Relaxed structures: R-3c IrF3(10-14) on Pm-3m Ca3BiN(110)

1 cell of IrF3(10-14) on 1 of Ca3BiN(110), with [1-210] along [001]; the film is strained by −0.2% and −4.7% in the plane and +1.4% along its normal. The learned potential PET-MAD placed the film on the substrate, for up to three pairs of terminations. DFT then relaxed up to 6 Å on each side of the interface, with the rest of the substrate held and the rest of the film rigid, and the same atoms of each slab alone.

The interface (7 Bi, 21 Ca, 42 F, 14 Ir and 7 N atoms), relaxed in r2SCAN+rVV10:
91
Lattice="4.8769 0 0 0 6.897 0 0 0 56" pbc="T T F"
Ca 2.435 5.337 6.528
Ca 0.001 3.282 7.846
N 2.434 3.603 7.886
Bi 4.875 6.813 7.88
Ca 2.44 1.623 9.41
Ca 2.439 5.089 9.718
Ca 0.001 0.014 11.301
N 2.437 0.005 11.318
Bi 4.874 3.398 11.316
Ca 2.438 1.724 13.009
Ca 2.438 5.173 13.009
Bi 0 0 14.733
Ca 0 3.449 14.733
N 2.438 3.449 14.733
Ca 2.438 1.724 16.457
Ca 2.438 5.173 16.457
Ca 0 0 18.181
N 2.438 0 18.181
Bi 0 3.449 18.181
Ca 2.438 1.724 19.906
Ca 2.438 5.173 19.906
Bi 0 0 21.63
Ca 0 3.449 21.63
N 2.438 3.449 21.63
Ca 2.438 1.724 23.354
Ca 2.438 5.173 23.354
Ca 0.008 0.014 25.045
N 2.439 0.01 25.07
Bi 0.008 3.4 25.052
Ca 2.483 5.101 26.686
Ca 2.448 1.657 26.944
N 2.414 3.538 28.202
Ca 0.049 3.234 28.668
Bi 4.821 6.534 28.724
F 3.86 1.94 30.11
Ca 2.355 4.839 30.295
F 1.374 2.925 30.618
Ir 4.806 5.846 31.324
F 0.968 0.588 31.656
F 3.892 4.04 31.66
Ir 4.829 2.264 31.8
F 1.774 5.055 32.617
F 3.221 1.489 32.688
F 4.191 6.022 33.385
F 0.858 2.708 33.553
F 1.533 0.246 34.415
F 3.503 3.692 34.427
Ir 2.558 5.438 34.401
Ir 2.489 1.977 34.461
F 4.158 1.279 35.338
F 0.899 4.765 35.342
F 1.726 2.428 36.244
F 3.302 5.886 36.242
Ir 0.075 1.712 37.132
F 3.978 3.437 37.135
Ir 0.073 5.161 37.132
F 1.046 6.885 37.135
F 3.299 0.998 38.02
F 1.728 4.444 38.019
F 0.863 2.133 38.93
F 4.164 5.572 38.932
Ir 2.512 1.408 39.82
F 3.485 3.131 39.823
Ir 2.514 4.856 39.82
F 1.54 6.58 39.823
F 4.166 0.691 40.706
F 0.86 4.142 40.708
F 1.726 1.818 41.62
F 3.302 5.277 41.618
Ir 0.075 1.103 42.508
F 3.978 2.827 42.511
Ir 0.073 4.552 42.508
F 1.046 6.275 42.511
F 3.299 0.389 43.396
F 1.728 3.835 43.394
F 0.869 1.532 44.302
F 4.147 4.941 44.309
Ir 2.505 0.789 45.207
F 3.484 2.507 45.212
Ir 2.494 4.231 45.219
F 1.516 5.963 45.218
F 0.853 3.539 46.146
F 4.082 6.895 46.171
F 1.693 1.312 46.953
F 3.197 4.588 47.073
Ir 0.078 0.558 47.941
Ir 0.026 4.017 47.917
F 3.92 2.261 47.982
F 1.057 5.741 47.992
F 3.639 6.495 48.942
F 0.923 1.257 49.494

The strained slab of R-3c IrF3(10-14) alone (42 F and 14 Ir atoms), relaxed in r2SCAN+rVV10:
56
Lattice="4.8769 0 0 0 6.897 0 0 0 33.6" pbc="T T F"
F 1.333 3.167 7.264
F 3.729 6.619 7.278
F 1.099 0.706 8.493
Ir 0.129 2.452 8.542
F 3.973 4.154 8.495
Ir 0.068 5.9 8.544
F 3.4 1.587 9.518
F 1.673 5.032 9.517
F 0.819 2.64 10.391
F 4.253 6.09 10.39
F 1.558 0.257 11.257
Ir 2.527 1.984 11.257
F 3.514 3.705 11.26
Ir 2.546 5.433 11.256
F 4.165 1.272 12.167
F 0.908 4.722 12.168
F 1.748 2.384 13.076
F 3.324 5.842 13.073
Ir 0.098 1.668 13.964
F 4 3.393 13.967
Ir 0.096 5.117 13.963
F 1.069 6.84 13.967
F 3.321 0.954 14.852
F 1.75 4.4 14.85
F 0.886 2.089 15.761
F 4.186 5.528 15.763
Ir 2.534 1.364 16.651
F 3.507 3.087 16.654
Ir 2.536 4.812 16.651
F 1.562 6.536 16.655
F 4.189 0.647 17.538
F 0.883 4.098 17.54
F 3.324 5.233 18.449
F 1.748 1.774 18.451
Ir 0.098 1.059 19.339
F 4 2.783 19.342
Ir 0.096 4.508 19.339
F 1.069 6.231 19.342
F 3.321 0.344 20.227
F 1.75 3.791 20.226
F 0.891 1.488 21.133
F 4.169 4.897 21.14
Ir 2.527 0.745 22.038
F 3.506 2.463 22.043
F 1.538 5.919 22.049
Ir 2.516 4.187 22.051
F 0.875 3.495 22.978
F 4.104 6.851 23.002
F 1.715 1.268 23.784
F 3.219 4.543 23.905
Ir 0.049 3.973 24.748
Ir 0.101 0.514 24.773
F 3.942 2.217 24.813
F 1.079 5.697 24.824
F 3.662 6.451 25.773
F 0.945 1.212 26.326

The interface (7 Bi, 21 Ca, 42 F, 14 Ir and 7 N atoms), relaxed in r2SCAN+rVV10:
91
Lattice="4.8769 0 0 0 6.897 0 0 0 56" pbc="T T F"
Ca 2.435 5.337 6.682
Ca 0.001 3.282 8.001
N 2.434 3.603 8.04
Bi 4.875 6.813 8.034
Ca 2.44 1.623 9.564
Ca 2.439 5.089 9.872
Ca 0.001 0.014 11.455
N 2.437 0.005 11.472
Bi 4.874 3.398 11.47
Ca 2.438 1.724 13.163
Ca 2.438 5.173 13.163
Bi 0 0 14.887
Ca 0 3.449 14.887
N 2.438 3.449 14.887
Ca 2.438 1.724 16.611
Ca 2.438 5.173 16.611
Ca 0 0 18.336
N 2.438 0 18.336
Bi 0 3.449 18.336
Ca 2.438 1.724 20.06
Ca 2.438 5.173 20.06
Bi 0 0 21.784
Ca 0 3.449 21.784
N 2.438 3.449 21.784
Ca 2.438 1.724 23.508
Ca 2.438 5.173 23.508
Ca 0.011 0.027 25.221
N 2.447 0.012 25.222
Bi 0.015 3.447 25.199
Ca 2.458 5.158 26.922
Ca 2.479 1.688 27.042
N 2.517 3.513 28.386
Ca 4.862 3.258 28.763
Bi 0.136 6.838 28.861
Ca 2.235 4.666 30.443
F 1.038 2.809 30.721
F 2.718 6.708 30.808
F 3.471 1.97 31.527
Ir 4.472 0.261 31.6
Ir 4.444 3.66 31.748
F 0.56 5.41 31.935
F 1.23 0.966 32.651
F 2.867 4.497 32.727
F 3.701 0.013 33.564
F 0.486 3.347 33.767
Ir 2.057 0.654 34.486
F 3.043 2.384 34.46
Ir 2.081 4.116 34.552
F 1.086 5.829 34.562
F 0.416 1.37 35.413
F 3.735 4.876 35.42
F 2.856 0.273 36.32
F 1.28 3.731 36.322
Ir 4.505 0.998 37.21
F 3.533 2.723 37.214
Ir 4.507 4.447 37.21
F 0.601 6.172 37.213
F 1.282 1.715 38.097
F 2.853 5.161 38.098
F 3.719 0.588 39.01
F 0.418 4.026 39.008
Ir 2.068 1.303 39.898
F 3.039 3.028 39.901
Ir 2.066 4.751 39.898
F 1.094 6.476 39.901
F 0.415 2.017 40.786
F 3.721 5.468 40.785
F 2.856 0.882 41.696
F 1.28 4.341 41.698
Ir 4.505 1.607 42.586
F 3.533 3.332 42.589
Ir 4.507 5.056 42.586
F 0.601 6.781 42.589
F 1.282 2.324 43.472
F 2.853 5.771 43.474
F 3.703 1.214 44.386
F 0.431 4.662 44.387
F 1.089 0.204 45.31
Ir 2.06 1.93 45.297
F 3.043 3.652 45.309
Ir 2.074 5.378 45.299
F 0.393 2.633 46.205
F 3.747 6.072 46.201
F 2.906 1.534 47.062
F 1.234 4.984 47.067
Ir 4.505 2.391 48.037
Ir 4.506 5.839 48.035
F 0.64 0.652 48.128
F 3.493 4.102 48.134
F 0.812 3.2 49.288
F 3.31 6.652 49.275

The strained slab of R-3c IrF3(10-14) alone (42 F and 14 Ir atoms), relaxed in r2SCAN+rVV10:
56
Lattice="4.8769 0 0 0 6.897 0 0 0 32" pbc="T T F"
F 0.914 3.023 6.61
F 3.322 6.47 6.615
F 3.556 2.031 7.843
F 0.683 5.479 7.841
Ir 4.529 0.286 7.891
Ir 4.589 3.733 7.89
F 1.259 1.15 8.868
F 2.982 4.594 8.868
F 3.839 0.091 9.738
F 0.4 3.541 9.739
Ir 2.13 0.743 10.606
F 3.098 2.472 10.609
Ir 2.109 4.192 10.606
F 1.141 5.92 10.606
F 0.491 1.45 11.517
F 3.749 4.9 11.516
F 2.908 0.327 12.423
F 1.332 3.786 12.425
Ir 4.556 1.052 13.313
F 3.584 2.777 13.316
Ir 4.558 4.501 13.313
F 0.652 6.226 13.316
F 1.334 1.769 14.2
F 2.905 5.216 14.201
F 3.77 0.642 15.113
F 0.469 4.08 15.111
Ir 2.12 1.358 16.001
F 3.091 3.082 16.004
Ir 2.118 4.806 16.001
F 1.146 6.53 16.004
F 0.466 2.072 16.889
F 3.772 5.523 16.887
F 2.908 0.937 17.799
F 1.332 4.395 17.801
Ir 4.556 1.662 18.689
F 3.584 3.387 18.692
Ir 4.558 5.111 18.689
F 0.652 6.836 18.692
F 1.334 2.379 19.575
F 2.905 5.825 19.577
F 3.755 1.268 20.489
F 0.483 4.717 20.49
F 1.141 0.258 21.413
Ir 2.112 1.984 21.4
F 3.095 3.706 21.412
Ir 2.125 5.432 21.401
F 0.445 2.688 22.307
F 3.799 6.126 22.304
F 2.957 1.588 23.165
F 1.286 5.038 23.17
Ir 4.557 2.446 24.14
Ir 4.557 5.894 24.138
F 0.692 0.707 24.231
F 3.544 4.156 24.236
F 0.863 3.254 25.391
F 3.362 6.707 25.378

The interface (7 Bi, 21 Ca, 42 F, 14 Ir and 7 N atoms), relaxed in r2SCAN+rVV10:
91
Lattice="4.8769 0 0 0 6.897 0 0 0 57.6" pbc="T T F"
Ca 2.435 5.337 7.204
Ca 0.001 3.282 8.523
N 2.434 3.603 8.562
Bi 4.875 6.813 8.556
Ca 2.44 1.623 10.086
Ca 2.439 5.089 10.394
Ca 0.001 0.014 11.977
N 2.437 0.005 11.995
Bi 4.874 3.398 11.992
Ca 2.438 1.724 13.685
Ca 2.438 5.173 13.685
Bi 0 0 15.409
Ca 0 3.449 15.409
N 2.438 3.449 15.409
Ca 2.438 1.724 17.133
Ca 2.438 5.173 17.133
Ca 0 0 18.858
N 2.438 0 18.858
Bi 0 3.449 18.858
Ca 2.438 1.724 20.582
Ca 2.438 5.173 20.582
Bi 0 0 22.306
Ca 0 3.449 22.306
N 2.438 3.449 22.306
Ca 2.438 1.724 24.03
Ca 2.438 5.173 24.03
Ca 0.012 0.005 25.723
Bi 0.009 3.448 25.694
N 2.45 0.006 25.751
Ca 2.462 1.716 27.517
Ca 2.466 5.189 27.509
N 2.476 3.475 28.91
Ca 4.835 3.371 29.067
Bi 0.33 6.826 29.455
F 0.585 2.505 30.935
F 2.854 6.146 30.852
Ca 2.2 4.071 31.218
F 3.326 1.444 32.13
Ir 4.356 6.653 32.086
Ir 4.369 3.12 32.489
F 0.474 4.925 32.465
F 1.612 2.851 33.276
F 2.829 6.032 33.42
F 0.532 0.366 33.788
F 3.716 3.785 34.263
F 3.036 1.406 35.057
Ir 1.989 6.605 35.096
Ir 2.083 3.148 35.158
F 1.052 4.86 35.171
F 0.386 2.463 36.038
F 3.615 5.93 36.065
F 1.228 0.154 36.954
F 2.804 3.612 36.952
F 3.481 1.162 37.845
Ir 4.453 2.887 37.842
F 0.549 4.61 37.845
Ir 4.455 6.335 37.842
F 1.23 2.17 38.729
F 2.801 5.621 38.73
F 3.667 3.297 39.642
F 0.366 6.756 39.64
F 2.987 0.857 40.533
Ir 2.016 2.582 40.53
F 1.042 4.306 40.533
Ir 2.014 6.031 40.53
F 0.363 1.868 41.418
F 3.669 5.314 41.416
F 2.804 3.003 42.327
F 1.228 6.441 42.33
F 3.481 0.553 43.221
Ir 4.453 2.278 43.217
F 0.549 4.001 43.221
Ir 4.455 5.726 43.218
F 1.23 1.561 44.104
F 2.801 5.011 44.106
F 3.657 2.679 45.015
F 0.37 6.128 45.017
F 2.993 0.22 45.93
Ir 2.013 1.945 45.918
F 1.031 3.668 45.93
Ir 2.014 5.393 45.919
F 0.403 1.241 46.886
F 3.639 4.701 46.875
F 2.764 2.374 47.727
F 1.256 5.802 47.73
F 3.412 0.117 48.743
Ir 4.427 1.868 48.693
Ir 4.455 5.315 48.697
F 0.591 3.564 48.761
F 3.725 2.424 50.365
F 0.225 5.858 50.393

The strained slab of R-3c IrF3(10-14) alone (42 F and 14 Ir atoms), relaxed in r2SCAN+rVV10:
56
Lattice="4.8769 0 0 0 6.897 0 0 0 33.6" pbc="T T F"
F 0.376 2.78 6.968
F 3.74 6.224 6.976
F 3.504 1.582 8.611
Ir 4.522 3.288 8.64
F 0.624 5.03 8.609
Ir 4.484 6.737 8.642
F 1.28 2.748 9.612
F 2.849 6.197 9.611
F 0.428 0.417 10.47
F 3.705 3.865 10.471
F 3.045 1.469 11.403
Ir 2.064 3.194 11.402
F 1.087 4.917 11.4
Ir 2.068 6.642 11.402
F 0.414 2.477 12.298
F 3.719 5.925 12.297
F 1.279 0.152 13.205
F 2.855 3.61 13.203
F 3.531 1.16 14.097
Ir 4.503 2.885 14.093
F 0.599 4.608 14.096
Ir 4.505 6.333 14.093
F 1.281 2.168 14.98
F 2.852 5.619 14.982
F 3.717 3.296 15.893
F 0.416 6.754 15.891
F 3.038 0.855 16.784
Ir 2.067 2.58 16.781
F 1.093 4.304 16.785
Ir 2.065 6.029 16.781
F 0.413 1.866 17.669
F 3.72 5.312 17.668
F 2.855 3.001 18.579
F 1.279 6.439 18.581
F 3.531 0.551 19.472
Ir 4.503 2.276 19.469
F 0.599 3.999 19.472
Ir 4.505 5.724 19.469
F 1.281 1.559 20.355
F 2.852 5.009 20.357
F 3.708 2.677 21.267
F 0.421 6.126 21.269
F 3.043 0.218 22.182
Ir 2.063 1.943 22.17
F 1.082 3.666 22.181
Ir 2.065 5.391 22.171
F 0.454 1.239 23.138
F 3.69 4.699 23.126
F 2.815 2.372 23.979
F 1.307 5.8 23.981
Ir 4.478 1.866 24.944
Ir 4.505 5.313 24.948
F 3.463 0.115 24.994
F 0.642 3.562 25.012
F 3.775 2.421 26.616
F 0.276 5.856 26.645
